Relaxed crystal structures

MnTi3S8 (R-3m), relaxed in r2SCAN+rVV10:
{"group": "R-3m", "cell": {"a": 6.766, "c": 17.744}, "sites": [["Mn", "3a", 0, 0, 0], ["Ti", "9e", 0.5, 0, 0], ["S", "6c", 0, 0, 0.2539], ["S", "18h", 0.1624, 0.8376, 0.0785]]}

MnTi3Se8 (R-3m), relaxed in r2SCAN+rVV10:
{"group": "R-3m", "cell": {"a": 7.05, "c": 18.739}, "sites": [["Mn", "3a", 0, 0, 0], ["Ti", "9e", 0.5, 0, 0], ["Se", "6c", 0, 0, 0.252], ["Se", "18h", 0.1641, 0.8359, 0.0806]]}

MnHf3S8 (R-3m), relaxed in r2SCAN+rVV10:
{"group": "R-3m", "cell": {"a": 7.128, "c": 17.901}, "sites": [["Mn", "3a", 0, 0, 0], ["Hf", "9e", 0.5, 0, 0], ["S", "6c", 0, 0, 0.2521], ["S", "18h", 0.1576, 0.8424, 0.0785]]}

MnZr3S8 (R-3m), relaxed in r2SCAN+rVV10:
{"group": "R-3m", "cell": {"a": 7.199, "c": 17.858}, "sites": [["Mn", "3a", 0, 0, 0], ["Zr", "9e", 0.5, 0, 0], ["S", "6c", 0, 0, 0.2515], ["S", "18h", 0.1561, 0.8439, 0.0787]]}

MnZr3Se8 (R-3m), relaxed in r2SCAN+rVV10:
{"group": "R-3m", "cell": {"a": 7.449, "c": 18.875}, "sites": [["Mn", "3a", 0, 0, 0], ["Zr", "9e", 0.5, 0, 0], ["Se", "6c", 0, 0, 0.2493], ["Se", "18h", 0.1581, 0.8419, 0.0813]]}

TiSe2 (P-3m1), relaxed in optB88-vdW:
{"group": "P-3m1", "cell": {"a": 3.55, "c": 6.088}, "sites": [["Ti", "1a", 0, 0, 0], ["Se", "2d", "1/3", "2/3", 0.2536]]}
